Relaxed structures: Fm-3m KI(100) on R-3c Ba3W2O9(01-12)

6 cells of KI(100) on 2 of Ba3W2O9(01-12), with [011] along [2-1-10]; the film is strained by +1.8% and +0.0% in the plane and +0.1% along its normal. The learned potential PET-MAD placed the film on the substrate, for up to three pairs of terminations. DFT then relaxed up to 6 Å on each side of the interface, with the rest of the substrate held and the rest of the film rigid, and the same atoms of each slab alone.

The interface (48 Ba, 36 I, 36 K, 144 O and 32 W atoms), relaxed in r2SCAN+rVV10:
296
Lattice="0 10.1004 0 -14.871 0 0 0 0 56" pbc="T T F"
O -14.49 1.061 7.246
O -7.054 1.061 7.246
O -10.774 3.995 7.243
O -3.338 3.995 7.243
O -13.299 8.513 8.049
O -5.863 8.513 8.049
O -9.585 6.638 8.05
O -2.15 6.638 8.05
Ba -9.607 1.65 8.242
Ba -2.171 1.65 8.242
Ba -13.328 3.405 8.24
Ba -5.892 3.405 8.24
W -13.875 0.012 8.575
W -6.439 0.012 8.575
W -10.157 5.038 8.576
W -2.721 5.038 8.576
O -12.233 0.845 8.837
O -4.797 0.845 8.837
O -8.513 4.207 8.836
O -1.078 4.207 8.836
O -12.011 5.703 9.032
O -4.576 5.703 9.032
O -8.294 9.451 9.03
O -0.859 9.451 9.03
Ba -14.791 6.855 9.805
Ba -7.355 6.855 9.805
Ba -11.072 8.298 9.804
Ba -3.637 8.298 9.804
O -14.714 1.526 9.9
O -7.278 1.526 9.9
O -10.996 3.525 9.896
O -3.561 3.525 9.896
O -9.995 5.76 10.576
O -2.56 5.76 10.576
O -13.712 9.39 10.576
O -6.276 9.39 10.576
O -13.489 4.233 10.748
O -6.053 4.233 10.748
O -9.77 0.82 10.75
O -2.334 0.82 10.75
W -8.15 0.026 11.005
W -0.715 0.026 11.005
W -11.869 5.028 11.004
W -4.433 5.028 11.004
Ba -12.435 1.629 11.608
Ba -4.999 1.629 11.608
Ba -8.716 3.424 11.609
Ba -1.28 3.424 11.609
O -12.355 6.691 11.561
O -4.92 6.691 11.561
O -8.641 8.463 11.558
O -1.205 8.463 11.558
O -7.527 0.786 12.519
O -0.092 0.786 12.519
O -11.247 4.264 12.519
O -3.811 4.264 12.519
O -7.584 5.863 12.658
O -0.148 5.863 12.658
O -11.301 9.287 12.658
O -3.866 9.287 12.658
O -10.178 1.64 13.547
O -2.743 1.64 13.547
O -13.896 3.41 13.547
O -6.461 3.41 13.547
Ba -10.121 6.717 13.507
Ba -2.685 6.717 13.507
Ba -13.839 8.433 13.507
Ba -6.403 8.433 13.507
W -10.665 0 14.15
W -3.23 0 14.15
W -14.383 5.05 14.15
W -6.948 5.05 14.15
O -12.792 5.877 14.42
O -5.356 5.877 14.42
O -9.074 9.274 14.42
O -1.638 9.274 14.42
O -12.575 0.737 14.506
O -5.139 0.737 14.506
O -8.857 4.313 14.506
O -1.422 4.313 14.506
Ba -7.856 1.716 15.298
Ba -0.421 1.716 15.298
Ba -11.574 3.334 15.298
Ba -4.139 3.334 15.298
O -7.856 6.524 15.298
O -0.421 6.524 15.298
O -11.574 8.627 15.298
O -4.139 8.627 15.298
O -10.573 0.737 16.09
O -3.138 0.737 16.09
O -14.291 4.313 16.09
O -6.855 4.313 16.09
O -10.356 5.877 16.176
O -2.921 5.877 16.176
O -14.074 9.274 16.176
O -6.638 9.274 16.176
W -12.483 0 16.447
W -5.047 0 16.447
W -8.765 5.05 16.447
W -1.329 5.05 16.447
O -12.97 1.64 17.05
O -5.534 1.64 17.05
O -9.252 3.41 17.05
O -1.816 3.41 17.05
Ba -13.027 6.717 17.09
Ba -5.592 6.717 17.09
Ba -9.309 8.433 17.09
Ba -1.874 8.433 17.09
O -8.129 5.863 17.938
O -0.693 5.863 17.938
O -11.847 9.287 17.938
O -4.411 9.287 17.938
O -8.159 0.813 18.085
O -0.724 0.813 18.085
O -11.877 4.237 18.085
O -4.441 4.237 18.085
Ba -10.696 1.667 18.934
Ba -3.26 1.667 18.934
Ba -14.414 3.383 18.934
Ba -6.978 3.383 18.934
O -10.754 6.69 18.974
O -3.318 6.69 18.974
O -14.471 8.461 18.974
O -7.036 8.461 18.974
W -7.523 0 19.576
W -0.087 0 19.576
W -11.241 5.05 19.576
W -3.805 5.05 19.576
O -13.367 0.827 19.847
O -5.931 0.827 19.847
O -9.649 4.223 19.847
O -2.214 4.223 19.847
O -13.15 5.787 19.933
O -5.715 5.787 19.933
O -9.432 9.364 19.933
O -1.997 9.364 19.933
O -8.432 1.474 20.725
O -0.996 1.474 20.725
O -12.149 3.576 20.725
O -4.714 3.576 20.725
Ba -8.432 6.766 20.725
Ba -0.996 6.766 20.725
Ba -12.149 8.384 20.725
Ba -4.714 8.384 20.725
O -11.148 5.787 21.517
O -3.713 5.787 21.517
O -14.866 9.364 21.517
O -7.431 9.364 21.517
O -10.931 0.827 21.603
O -3.496 0.827 21.603
O -14.649 4.223 21.603
O -7.214 4.223 21.603
W -9.34 0 21.874
W -1.905 0 21.874
W -13.058 5.05 21.874
W -5.622 5.05 21.874
Ba -13.602 1.667 22.516
Ba -6.167 1.667 22.516
Ba -9.885 3.383 22.516
Ba -2.449 3.383 22.516
O -13.545 6.69 22.477
O -6.109 6.69 22.477
O -9.827 8.461 22.477
O -2.392 8.461 22.477
O -8.704 0.811 23.366
O -1.263 0.823 23.357
O -12.427 4.236 23.368
O -4.985 4.243 23.364
O -8.815 5.819 23.501
O -1.282 5.812 23.523
O -12.461 9.31 23.508
O -5.068 9.363 23.46
O -3.962 1.659 24.406
O -7.656 3.414 24.42
Ba -11.302 6.655 24.45
Ba -3.853 6.687 24.364
Ba -0.112 8.441 24.392
Ba -7.565 8.455 24.385
O -11.338 1.625 24.499
O -0.179 3.393 24.53
W -8.139 5.074 25.005
W -11.845 10.054 25.032
W -4.395 10.084 24.976
W -0.713 5.056 25.057
O -6.537 5.894 25.198
O -2.77 9.311 25.175
O -10.22 9.279 25.292
O -2.576 4.277 25.427
O -13.958 5.816 25.38
O -13.705 0.717 25.459
O -6.313 0.748 25.475
O -10.009 4.28 25.49
O -5.263 8.597 26.023
Ba -8.933 1.751 26.111
Ba -5.261 3.286 26.126
O -9.016 6.534 26.123
O -1.595 6.544 26.129
O -12.703 8.548 26.12
Ba -1.498 1.757 26.196
Ba -12.626 3.245 26.19
O -4.232 0.697 26.923
O -7.925 4.37 26.945
O -11.726 0.607 27.028
O -4.133 5.794 26.983
O -0.667 4.366 27.064
O -0.327 9.265 27.059
O -11.447 5.769 27.244
O -7.735 9.265 27.187
W -6.106 0.001 27.4
W -2.521 5.006 27.429
W -9.781 5.004 27.476
W -13.564 10.036 27.451
Ba -2.893 8.47 27.708
Ba -6.614 6.69 27.793
Ba -14.218 6.585 27.944
Ba -10.41 8.405 27.854
O -14.083 1.518 28.097
O -10.187 3.385 28.099
O -3.115 3.443 28.054
O -6.589 1.545 28.158
O -5.356 9.024 28.619
O -9.121 6.077 28.769
O -2.091 6.135 28.751
O -13.068 8.931 28.785
K -4.215 1.857 30.075
K -8.548 2.482 30.431
I -1.433 9.791 30.724
K -13.515 2.138 30.797
I -5.959 4.815 30.766
I -10.657 9.934 31.095
I -11.32 4.927 31.217
I -0.494 5.001 31.291
K -3.349 6.952 31.338
K -8.637 7.008 31.427
K -13.345 7.845 31.475
I -6.389 9.621 31.547
I -13.485 2.086 34.52
I -8.532 2.333 34.588
I -3.563 2.273 34.583
K -6.029 4.721 34.641
K -1.199 9.845 34.642
K -11.105 4.713 34.67
K -1.003 4.701 34.681
I -3.545 7.233 34.721
K -10.862 9.86 34.689
I -8.55 7.198 34.793
I -13.476 7.41 34.79
K -6.061 9.865 34.796
K -13.482 2.23 38.184
K -8.524 2.23 38.184
K -3.567 2.23 38.184
I -11.003 4.755 38.184
I -6.046 4.755 38.184
I -1.089 4.755 38.184
K -13.482 7.28 38.184
K -8.524 7.28 38.184
K -3.567 7.28 38.184
I -11.003 9.805 38.184
I -6.046 9.805 38.184
I -1.089 9.805 38.184
I -13.482 2.23 41.694
I -8.524 2.23 41.694
I -3.567 2.23 41.694
K -11.003 4.755 41.694
K -6.046 4.755 41.694
K -1.089 4.755 41.694
I -13.482 7.28 41.694
I -8.524 7.28 41.694
I -3.567 7.28 41.694
K -11.003 9.805 41.694
K -6.046 9.805 41.694
K -1.089 9.805 41.694
K -13.472 2.239 45.204
K -8.515 2.239 45.204
K -3.558 2.239 45.204
I -10.998 4.764 45.179
I -6.041 4.764 45.179
I -1.084 4.764 45.179
K -13.472 7.289 45.204
K -8.515 7.289 45.204
K -3.558 7.289 45.204
I -10.998 9.814 45.179
I -6.041 9.814 45.179
I -1.084 9.814 45.179
K -10.998 4.763 48.646
K -6.041 4.763 48.646
K -1.084 4.763 48.646
K -10.998 9.814 48.646
K -6.041 9.814 48.646
K -1.084 9.814 48.646
I -13.479 2.24 48.709
I -8.521 2.24 48.709
I -3.565 2.24 48.709
I -13.479 7.29 48.709
I -8.521 7.29 48.709
I -3.565 7.29 48.709

The strained slab of Fm-3m KI(100) alone (36 I and 36 K atoms), relaxed in r2SCAN+rVV10:
72
Lattice="0 10.1004 0 -14.871 0 0 0 0 30.72" pbc="T T F"
I -11.009 4.737 6.591
I -6.052 4.737 6.591
I -1.095 4.737 6.591
I -11.009 9.787 6.591
I -6.052 9.787 6.591
I -1.095 9.787 6.591
K -13.485 2.209 6.653
K -8.528 2.209 6.653
K -3.571 2.209 6.653
K -13.485 7.259 6.653
K -8.528 7.259 6.653
K -3.571 7.259 6.653
I -13.489 2.207 10.12
I -8.531 2.207 10.12
I -3.575 2.207 10.12
K -11.009 4.731 10.095
K -6.052 4.731 10.095
K -1.095 4.731 10.095
I -13.489 7.257 10.12
I -8.531 7.257 10.12
I -3.575 7.257 10.12
K -11.009 9.781 10.095
K -6.052 9.781 10.095
K -1.095 9.781 10.095
K -13.49 2.2 13.605
K -8.533 2.2 13.605
K -3.576 2.2 13.605
I -11.011 4.726 13.605
I -6.054 4.726 13.605
I -1.098 4.726 13.605
K -13.49 7.251 13.605
K -8.533 7.251 13.605
K -3.576 7.251 13.605
I -11.011 9.776 13.605
I -6.054 9.776 13.605
I -1.098 9.776 13.605
I -13.49 2.2 17.114
I -8.533 2.2 17.114
I -3.576 2.2 17.114
K -11.011 4.726 17.114
K -6.054 4.726 17.114
K -1.098 4.726 17.114
I -13.49 7.251 17.114
I -8.533 7.251 17.114
I -3.576 7.251 17.114
K -11.011 9.776 17.114
K -6.054 9.776 17.114
K -1.098 9.776 17.114
K -13.481 2.21 20.625
K -8.524 2.21 20.625
K -3.567 2.21 20.625
I -11.006 4.734 20.6
I -6.049 4.734 20.6
I -1.092 4.734 20.6
K -13.481 7.26 20.625
K -8.524 7.26 20.625
K -3.567 7.26 20.625
I -11.006 9.784 20.6
I -6.049 9.784 20.6
I -1.092 9.784 20.6
I -13.487 2.21 24.129
I -8.53 2.21 24.129
I -3.573 2.21 24.129
K -11.006 4.734 24.067
K -6.049 4.734 24.067
K -1.092 4.734 24.067
I -13.487 7.261 24.129
I -8.53 7.261 24.129
I -3.573 7.261 24.129
K -11.006 9.784 24.067
K -6.049 9.784 24.067
K -1.092 9.784 24.067
